Relaxed structures from a DFT study of gaseous RuF(CO); name: carbonylfluororuthenium

They can include metastable forms and fragments. An ion may have rearranged or come apart. Learned potentials proposed many of the starting structures.

The neutral form of RuF(CO) (1 C, 1 F, 1 O and 1 Ru atoms, quartet), relaxed in ωB97X-D3(BJ):
4
pbc="F F F"
Ru 0.704 -0.064 0.259
F 2.524 -0.226 0.919
C -1.081 0.097 -0.393
O -2.147 0.193 -0.784

The cation of RuF(CO) (1 C, 1 F, 1 O and 1 Ru atoms, charge +1, triplet), relaxed in ωB97X-D3(BJ):
4
pbc="F F F"
Ru 0.787 -0.989 -0.194
F 1.709 0.205 0.795
C -0.796 0.062 -0.29
O -1.7 0.723 -0.31

The anion of RuF(CO) (1 C, 1 F, 1 O and 1 Ru atoms, charge -1, triplet), relaxed in ωB97X-D3(BJ):
4
pbc="F F F"
Ru 0.644 -0.141 0.178
F 2.565 -0.561 0.709
C -1.046 0.229 -0.29
O -2.162 0.473 -0.597
